Relaxed crystal structures

NaLaO2 (Pnma), relaxed in r2SCAN:
{"group": "Pbnm", "cell": {"a": 5.886, "b": 11.78, "c": 3.634}, "sites": [["La", "4c", 0.9251, 0.1365, 0.25], ["Na", "4c", 0.585, 0.9032, 0.25], ["O", "4c", 0.597, 0.2589, 0.25], ["O", "4c", 0.2229, 0.9871, 0.25]]}

NaLiLa2O4 (I-4m2), relaxed in r2SCAN:
{"group": "I-4m2", "cell": {"a": 4.723, "c": 11.607}, "sites": [["La", "2a", 0, 0, 0], ["La", "2c", 0, 0.5, 0.25], ["Li", "2b", 0, 0, 0.5], ["Na", "2d", 0, 0.5, 0.75], ["O", "4e", 0, 0, 0.2137], ["O", "4f", 0, 0.5, 0.4659]]}

NaLaO2 (Pmmn), relaxed in r2SCAN:
{"group": "Pmmn", "origin": 2, "cell": {"a": 3.688, "b": 4.735, "c": 7.361}, "sites": [["La", "2a", 0.25, 0.25, 0.6552], ["Na", "2a", 0.25, 0.25, 0.0951], ["O", "2b", 0.25, 0.75, 0.1395], ["O", "2b", 0.25, 0.75, 0.5803]]}

Na2LaAcO4 (P21/m), relaxed in r2SCAN:
{"group": "P2_1/m", "cell": {"a": 9.401, "b": 3.761, "c": 7.712, "beta": 89.98}, "sites": [["La", "2e", 0.1221, 0.25, 0.6535], ["Ac", "2e", 0.6275, 0.25, 0.6589], ["Na", "2e", 0.1232, 0.25, 0.0715], ["Na", "2e", 0.6273, 0.25, 0.0859], ["O", "2e", 0.3714, 0.25, 0.1295], ["O", "2e", 0.8787, 0.25, 0.1454], ["O", "2e", 0.371, 0.25, 0.5718], ["O", "2e", 0.8787, 0.25, 0.5645]]}

NaLaO2 (Pmmn), relaxed in PBEsol:
{"group": "Pmmn", "origin": 2, "cell": {"a": 3.67, "b": 4.687, "c": 7.409}, "sites": [["La", "2a", 0.25, 0.25, 0.6529], ["Na", "2a", 0.25, 0.25, 0.0922], ["O", "2b", 0.25, 0.75, 0.1436], ["O", "2b", 0.25, 0.75, 0.5754]]}

NaLaO2 (C2/c), relaxed in r2SCAN:
{"group": "C2/c", "cell": {"a": 10.942, "b": 13.949, "c": 6.452, "beta": 147.84}, "sites": [["La", "4e", 0, 0.057, 0.25], ["La", "4e", 0, 0.3181, 0.25], ["Na", "4e", 0, 0.5705, 0.25], ["Na", "4e", 0, 0.804, 0.25], ["O", "8f", 0.2253, 0.0617, 0.2516], ["O", "8f", 0.2367, 0.3133, 0.2744]]}
